Relaxed structures: F-43m ZnSe(100) on Fm-3m SrO(100)

4 cells of ZnSe(100) on 5 of SrO(100), with [01-1] along [01-3]; the film is strained by +2.0% and +2.0% in the plane and −2.2% along its normal. The learned potential PET-MAD placed the film on the substrate, for up to three pairs of terminations. DFT then relaxed up to 6 Å on each side of the interface, with the rest of the substrate held and the rest of the film rigid, and the same atoms of each slab alone.

The interface (35 O, 28 Se, 35 Sr and 28 Zn atoms), relaxed in r2SCAN+rVV10:
126
Lattice="3.6408 7.2816 0 -7.2816 3.6408 0 0 0 50.4" pbc="T T F"
Sr 0 0 7.625
Sr -3.641 3.641 7.625
Sr 0 3.641 7.625
Sr -3.641 7.282 7.625
Sr 0 7.282 7.625
O -1.821 1.816 7.696
O -5.462 5.457 7.696
O -1.822 5.457 7.696
O 1.819 5.457 7.696
O -1.822 9.098 7.696
O -0.001 0.001 10.176
Sr -1.82 1.822 10.175
O -3.642 3.642 10.176
O -0.001 3.642 10.176
Sr -5.461 5.463 10.175
Sr -1.82 5.463 10.175
Sr 1.821 5.463 10.175
O -3.642 7.283 10.176
O -0.001 7.283 10.176
Sr -1.82 9.104 10.175
Sr 0 0 12.757
O -1.82 1.82 12.757
Sr -3.641 3.641 12.757
Sr 0 3.641 12.757
O -5.461 5.461 12.757
O -1.82 5.461 12.757
O 1.82 5.461 12.757
Sr -3.641 7.282 12.757
Sr 0 7.282 12.757
O -1.82 9.102 12.757
O 0 0 15.331
Sr -1.82 1.82 15.331
O -3.641 3.641 15.331
O 0 3.641 15.331
Sr -5.461 5.461 15.331
Sr -1.82 5.461 15.331
Sr 1.82 5.461 15.331
O -3.641 7.282 15.331
O 0 7.282 15.331
Sr -1.82 9.102 15.331
Sr 0 0 17.905
O -1.82 1.82 17.905
Sr -3.641 3.641 17.905
Sr 0 3.641 17.905
O -5.461 5.461 17.905
O -1.82 5.461 17.905
O 1.82 5.461 17.905
Sr -3.641 7.282 17.905
Sr 0 7.282 17.905
O -1.82 9.102 17.905
Sr -5.448 5.474 20.429
Sr -1.83 9.087 20.429
Sr -1.819 1.819 20.463
O -3.613 3.664 20.487
O -0.003 3.697 20.519
Sr -1.818 5.459 20.508
Sr 1.823 5.463 20.51
O 0.008 7.224 20.52
O -3.639 7.281 20.52
O 3.617 7.258 20.487
O -5.475 5.456 22.793
O -1.799 9.107 22.792
O -1.817 1.82 22.87
Sr -3.742 3.566 23.026
Sr -7.173 3.714 23.028
Sr 0.013 3.513 23.111
Sr -3.638 7.278 23.141
Sr -0.007 7.408 23.115
O 1.85 5.45 23.295
O -1.839 5.469 23.296
Zn -2.133 5.109 25.182
Zn 2.148 5.804 25.181
Se -2.87 9.064 25.949
Se -4.395 5.488 25.95
Se -0.624 3.574 26.16
Se 0.648 7.345 26.161
Zn -5.449 3.633 27.311
Zn -1.806 1.817 27.453
Zn -3.628 7.275 27.474
Zn 0.014 5.458 27.621
Se 0.045 0.896 28.783
Se -3.659 2.735 28.784
Se 1.864 4.534 28.902
Se -1.838 6.379 28.902
Zn 0.915 2.699 30.215
Zn -2.74 4.52 30.212
Zn 2.769 6.392 30.212
Zn -0.886 8.213 30.215
Se -0.896 3.635 31.592
Se -4.537 5.456 31.592
Se 0.924 7.276 31.592
Se -2.717 9.097 31.592
Zn -1.806 1.815 32.971
Zn -5.447 3.635 32.971
Zn 0.014 5.456 32.971
Zn -3.627 7.276 32.971
Se 0.014 0.905 34.351
Se -3.627 2.725 34.351
Se 1.834 4.546 34.351
Se -1.806 6.366 34.351
Zn 0.924 2.725 35.731
Zn -2.717 4.546 35.731
Zn 2.745 6.366 35.731
Zn -0.896 8.186 35.731
Se -0.896 3.635 37.111
Se -4.537 5.456 37.111
Se 0.924 7.276 37.111
Se -2.717 9.097 37.111
Zn -1.806 1.815 38.49
Zn -5.447 3.635 38.49
Zn 0.014 5.456 38.49
Zn -3.627 7.276 38.49
Se 0.021 0.899 39.871
Se -3.638 2.726 39.872
Se 1.824 4.547 39.872
Se -1.799 6.36 39.871
Zn 0.924 2.721 41.267
Zn -2.719 4.543 41.266
Zn 2.743 6.363 41.266
Zn -0.897 8.183 41.267
Se -0.992 3.446 42.694
Se -4.443 5.642 42.696
Se 1.018 7.463 42.696
Se -2.812 8.907 42.694
Zn -5.45 3.635 42.792
Zn 0.012 5.455 42.792

The strained slab of F-43m ZnSe(100) alone (28 Se and 28 Zn atoms), relaxed in r2SCAN+rVV10:
56
Lattice="3.6408 7.2816 0 -7.2816 3.6408 0 0 0 30.24" pbc="T T F"
Zn -2.718 4.548 6.68
Zn 2.743 6.369 6.679
Se -0.709 3.544 6.78
Se -4.726 5.552 6.781
Se 0.736 7.373 6.78
Se -2.529 9.006 6.779
Zn -1.806 1.816 8.209
Zn -5.447 3.636 8.21
Zn 0.015 5.456 8.208
Zn -3.626 7.277 8.209
Se 0.008 0.894 9.61
Se -3.62 2.738 9.61
Se 1.841 4.558 9.609
Se -1.812 6.354 9.607
Zn 0.928 2.724 10.976
Zn -2.712 4.545 10.993
Zn 2.748 6.364 10.993
Zn -0.893 8.184 10.975
Se -0.894 3.632 12.36
Se -4.535 5.452 12.36
Se 0.926 7.273 12.36
Se -2.715 9.093 12.36
Zn -1.804 1.811 13.74
Zn -5.445 3.632 13.74
Zn 0.016 5.452 13.74
Zn -3.625 7.273 13.74
Se 0.016 0.901 15.12
Se -3.625 2.722 15.12
Se 1.836 4.542 15.12
Se -1.804 6.362 15.12
Zn 0.926 2.722 16.5
Zn -2.715 4.542 16.5
Zn 2.747 6.362 16.5
Zn -0.894 8.183 16.5
Se -0.894 3.632 17.879
Se -4.535 5.452 17.879
Se 0.926 7.273 17.879
Se -2.715 9.093 17.879
Zn -1.804 1.811 19.259
Zn -5.445 3.632 19.259
Zn 0.016 5.452 19.259
Zn -3.625 7.273 19.259
Se 0.023 0.896 20.64
Se -3.636 2.723 20.641
Se 1.826 4.543 20.641
Se -1.798 6.357 20.64
Zn 0.925 2.718 22.035
Zn -2.717 4.539 22.034
Zn 2.745 6.36 22.034
Zn -0.895 8.179 22.035
Se -0.99 3.442 23.463
Se -4.441 5.638 23.465
Se 1.02 7.459 23.465
Se -2.81 8.903 23.463
Zn -5.448 3.631 23.561
Zn 0.014 5.452 23.561

The interface (35 O, 28 Se, 35 Sr and 28 Zn atoms), relaxed in r2SCAN+rVV10:
126
Lattice="3.6408 7.2816 0 -7.2816 3.6408 0 0 0 51.2" pbc="T T F"
Sr 0 0 6.536
Sr -3.641 3.641 6.536
Sr 0 3.641 6.536
Sr -3.641 7.282 6.536
Sr 0 7.282 6.536
O -1.821 1.816 6.607
O -5.462 5.457 6.607
O -1.822 5.457 6.607
O 1.819 5.457 6.607
O -1.822 9.098 6.607
O -0.001 0.001 9.087
Sr -1.82 1.822 9.086
O -3.642 3.642 9.087
O -0.001 3.642 9.087
Sr -5.461 5.463 9.086
Sr -1.82 5.463 9.086
Sr 1.821 5.463 9.086
O -3.642 7.283 9.087
O -0.001 7.283 9.087
Sr -1.82 9.104 9.086
Sr 0 0 11.667
O -1.82 1.82 11.667
Sr -3.641 3.641 11.667
Sr 0 3.641 11.667
O -5.461 5.461 11.667
O -1.82 5.461 11.667
O 1.82 5.461 11.667
Sr -3.641 7.282 11.667
Sr 0 7.282 11.667
O -1.82 9.102 11.667
O 0 0 14.242
Sr -1.82 1.82 14.242
O -3.641 3.641 14.242
O 0 3.641 14.242
Sr -5.461 5.461 14.242
Sr -1.82 5.461 14.242
Sr 1.82 5.461 14.242
O -3.641 7.282 14.242
O 0 7.282 14.242
Sr -1.82 9.102 14.242
Sr 0 0 16.816
O -1.82 1.82 16.816
Sr -3.641 3.641 16.816
Sr 0 3.641 16.816
O -5.461 5.461 16.816
O -1.82 5.461 16.816
O 1.82 5.461 16.816
Sr -3.641 7.282 16.816
Sr 0 7.282 16.816
O -1.82 9.102 16.816
Sr -1.829 1.821 19.391
O -3.645 3.635 19.419
O -0.01 3.635 19.422
Sr -5.469 5.458 19.392
Sr -1.829 5.451 19.395
Sr 1.814 5.454 19.385
O -3.647 7.272 19.405
O -0.008 7.28 19.418
O 3.627 7.282 19.415
Sr -1.828 9.1 19.386
O -1.835 1.819 21.884
O -5.487 5.439 21.868
O -1.826 5.449 21.889
O 1.806 5.469 21.852
Sr -3.636 7.27 21.944
Sr -0.029 7.268 21.938
Sr 3.627 7.263 21.937
O -1.849 9.095 21.856
Sr -3.675 3.64 21.969
Sr 0.005 3.646 21.969
Se -2.64 1.762 24.698
Se -5.192 7.474 24.82
Zn -2.377 3.162 26.529
Zn -5.594 5.99 26.537
Zn -0.073 7.957 26.473
Zn -4.338 8.748 26.544
Se -3.986 4.588 27.739
Se -2.205 8.277 27.699
Se 1.4 6.473 27.836
Se -0.345 2.786 27.856
Zn -3.067 6.432 29.13
Zn -1.266 0.964 29.219
Zn -4.963 2.797 29.151
Zn 0.514 4.639 29.213
Se -4.905 7.338 30.538
Se -3.127 1.893 30.55
Se -6.735 3.697 30.573
Se -1.304 5.535 30.569
Zn -2.198 3.707 31.932
Zn -5.839 5.527 31.932
Zn -0.378 7.347 31.932
Zn -4.018 9.168 31.932
Se -0.378 2.796 33.312
Se -4.018 4.617 33.312
Se 1.443 6.437 33.312
Se -2.198 8.258 33.312
Zn -1.288 0.976 34.691
Zn -4.929 2.796 34.691
Zn 0.533 4.617 34.691
Zn -3.108 6.437 34.691
Se -3.108 1.886 36.071
Se -6.749 3.707 36.071
Se -1.288 5.527 36.071
Se -4.929 7.347 36.071
Zn -2.198 3.707 37.451
Zn -5.839 5.527 37.451
Zn -0.378 7.347 37.451
Zn -4.018 9.168 37.451
Se -0.378 2.796 38.831
Se -4.018 4.617 38.831
Se 1.443 6.437 38.831
Se -2.198 8.258 38.831
Zn -1.297 0.956 40.204
Zn -4.918 2.816 40.202
Zn 0.543 4.636 40.202
Zn -3.118 6.417 40.204
Se -3.109 1.888 41.603
Se -6.747 3.709 41.603
Se -1.286 5.529 41.603
Se -4.929 7.349 41.603
Zn 0.983 2.122 42.879
Zn -1.74 3.483 42.879
Zn -0.837 7.583 42.879
Zn -3.56 8.944 42.879
Se -0.388 2.782 44.59
Se -2.209 8.243 44.59

The strained slab of F-43m ZnSe(100) alone (28 Se and 28 Zn atoms), relaxed in r2SCAN+rVV10:
56
Lattice="3.6408 7.2816 0 -7.2816 3.6408 0 0 0 33.6" pbc="T T F"
Se -3.149 1.878 6.889
Se -4.963 7.336 6.889
Zn -2.467 3.22 8.615
Zn -5.633 5.988 8.614
Zn -0.173 7.808 8.614
Zn -4.286 8.68 8.615
Se -0.409 2.783 9.894
Se -4.05 4.604 9.895
Se 1.411 6.425 9.893
Se -2.23 8.244 9.896
Zn -1.293 0.949 11.287
Zn -4.985 2.796 11.288
Zn 0.476 4.616 11.286
Zn -3.113 6.411 11.288
Se -3.139 1.872 12.651
Se -6.78 3.692 12.676
Se -1.318 5.512 12.676
Se -4.96 7.333 12.651
Zn -2.227 3.691 14.038
Zn -5.867 5.511 14.038
Zn -0.406 7.332 14.038
Zn -4.047 9.152 14.038
Se -0.406 2.781 15.418
Se -4.047 4.601 15.418
Se 1.414 6.422 15.418
Se -2.227 8.242 15.418
Zn -1.316 0.96 16.798
Zn -4.957 2.781 16.798
Zn 0.504 4.601 16.798
Zn -3.137 6.421 16.798
Se -3.137 1.871 18.178
Se -6.777 3.691 18.178
Se -1.316 5.511 18.178
Se -4.957 7.332 18.178
Zn -2.227 3.691 19.557
Zn -5.867 5.511 19.557
Zn -0.406 7.332 19.557
Zn -4.047 9.152 19.557
Se -0.406 2.781 20.937
Se -4.047 4.601 20.937
Se 1.414 6.422 20.937
Se -2.227 8.242 20.937
Zn -1.326 0.94 22.311
Zn -4.947 2.8 22.309
Zn 0.514 4.621 22.309
Zn -3.146 6.401 22.311
Se -3.137 1.872 23.709
Se -6.775 3.693 23.709
Se -1.314 5.513 23.709
Se -4.958 7.333 23.709
Zn 0.955 2.106 24.986
Zn -1.768 3.467 24.985
Zn -0.866 7.567 24.986
Zn -3.589 8.929 24.985
Se -0.417 2.766 26.697
Se -2.237 8.227 26.697
